ZnCd3At8 (P-3m1)

ZnCd3At8 was built from CdAt2 (P-3m1; itself a constructed crystal) by replacing 25% of the Cd by Zn in an ordered pattern.

Method
HSE06+D3: hybrid DFT (VASP), gave the structure
r2SCAN+D3(BJ): meta-GGA DFT (our DFT code), relaxed for itself
HISS+SOC: hybrid DFT (our DFT code), at the HSE06+D3 geometry

Computing times, on virtual CPUs of a shared AMD EPYC server
Method | k-points | One run
HSE06+D3 (VASP) | 2×2×2 | not given
r2SCAN+D3(BJ) (our DFT code) | 4×3×3 | 68 s on 2 CPUs
HISS+SOC (our DFT code) | 2×2×2 | 5 min on 12 CPUs
One run is the wall time to compute the 12-atom cell from scratch, at fixed geometry with those k-points, plus any analysis of its bands, orbitals and charges, which differs between methods. Semilocal runs correct the energies, forces and stresses of HSE06+D3 (VASP) for a coarse k-mesh, and a single run's time leaves them out.

Spin-orbit coupling splits the 6p bands of At by 2 eV or more, so the gaps, masses and densities of states of a method without it are rough. HSE06+D3 (VASP): In tests on layered crystals, this functional mostly had a layer's own lattice within 1%, but put the layers 2 to 3% too far apart. HISS is a doubly range-separated hybrid on PBE, with exact exchange only at middle range. The HSE06+D3 k-mesh is coarse, which can put its gap about 0.1 eV off.

Structure
The crystal is trigonal (P-3m1). Its primitive cell in extended XYZ format, in Å:
12
Lattice="0 0 7.1732 8.652 0 0 -4.326 7.4928 0" pbc="T T T"
Zn 0 0 0
Cd -2.163 3.746 0
Cd 4.326 0 0
Cd 2.163 3.746 0
At 0 2.412 1.734
At -2.237 6.287 1.734
At 4.326 2.498 1.801
At 2.237 6.287 1.734
At 2.089 1.206 5.439
At 0 4.995 5.372
At 6.563 1.206 5.439
At 4.326 5.081 5.439

Properties
Band gap (eV): HSE06+D3 gives 2.17, r2SCAN+D3(BJ) gives 1.80, HISS+SOC gives 1.49
Formation energy (eV/atom): r2SCAN+D3(BJ) gives −0.746
Volume per atom (Å³): HSE06+D3 gives 38.75, r2SCAN+D3(BJ) gives 38.01
Harmonic-mean electron mass (m_e): r2SCAN+D3(BJ) gives 0.143

In HSE06+D3 the gap is indirect; the conduction edge is mainly Cd s, At s and At p. rVV10 in our DFT code disagrees on the band gap, giving 0.91 eV.

Stability
At 0 K, HSE06+D3 finds no imaginary vibration at the zone centre. Its HSE06+D3 energy of mixing from CdAt2 and ZnAt2 in the P-3m1 structure is +5 meV/atom.